Relaxed structures: I41/amd Sn(100) on P4/mmm FePt(001)

2 cells of Sn(100) on 5 of FePt(001), with [001] along [120]; the film is strained by +4.5% and −4.3% in the plane and +0.3% along its normal. The learned potential PET-MAD placed the film on the substrate, for up to three pairs of terminations. DFT then relaxed up to 6 Å on each side of the interface, with the rest of the substrate held and the rest of the film rigid, and the same atoms of each slab alone.

The strained slab of I41/amd Sn(100) alone (Sn16), relaxed in r2SCAN+rVV10:
16
Lattice="2.7272 5.4544 0 -5.4544 2.7272 0 0 0 21.6" pbc="T T F"
Sn 0.006 0.714 6.57
Sn -2.726 2.067 6.574
Sn 1.369 3.441 6.57
Sn -1.362 4.795 6.574
Sn 0.667 2.027 9.318
Sn -2.017 3.477 9.322
Sn 2.03 4.755 9.318
Sn -0.654 6.204 9.322
Sn 0.067 0.817 12.291
Sn -2.792 1.928 12.302
Sn 1.431 3.544 12.291
Sn -1.429 4.655 12.302
Sn 0.655 2.002 15.076
Sn -2.021 3.477 15.09
Sn 2.019 4.729 15.076
Sn -0.657 6.204 15.09

The interface (Fe20Pt20Sn16), relaxed in r2SCAN+rVV10:
56
Lattice="2.7272 5.4544 0 -5.4544 2.7272 0 0 0 38.4" pbc="T T F"
Fe 0 0 7.22
Fe -2.727 2.727 7.22
Fe 0 2.727 7.22
Fe -2.727 5.454 7.22
Fe 0 5.454 7.22
Pt -1.364 1.364 9.075
Pt -4.091 4.091 9.075
Pt -1.364 4.091 9.075
Pt 1.364 4.091 9.075
Pt -1.364 6.818 9.075
Fe 0 0 10.929
Fe -2.727 2.727 10.929
Fe 0 2.727 10.929
Fe -2.727 5.454 10.929
Fe 0 5.454 10.929
Pt -1.364 1.364 12.784
Pt -4.091 4.091 12.784
Pt -1.364 4.091 12.784
Pt 1.364 4.091 12.784
Pt -1.364 6.818 12.784
Fe 0 0 14.639
Fe -2.727 2.727 14.639
Fe 0 2.727 14.639
Fe -2.727 5.454 14.639
Fe 0 5.454 14.639
Pt -1.363 1.364 16.477
Pt -4.09 4.088 16.493
Pt -1.36 4.093 16.495
Pt 1.361 4.09 16.493
Pt -1.365 6.82 16.495
Fe -0.038 0.046 18.345
Fe -2.69 2.682 18.342
Fe -0.048 2.689 18.349
Fe -2.732 5.455 18.32
Fe 0.057 5.491 18.348
Pt -4.083 4.081 20.121
Pt -1.358 4.1 20.107
Pt 1.359 4.082 20.123
Pt -1.368 6.825 20.11
Pt -1.36 1.367 20.605
Sn 0.499 2.629 22.335
Sn -2.599 3.172 22.328
Sn -0.471 5.549 22.314
Sn -2.818 7.745 22.319
Sn 0.692 2.239 25.324
Sn -2.178 3.308 25.31
Sn 2.238 4.877 25.301
Sn -0.633 5.945 25.304
Sn -0.03 0.567 28.271
Sn -2.625 2.183 28.26
Sn 1.333 3.294 28.271
Sn -1.261 4.91 28.26
Sn -2.037 3.368 31.045
Sn -0.674 6.095 31.045
Sn 0.742 2.115 31.058
Sn 2.105 4.842 31.058
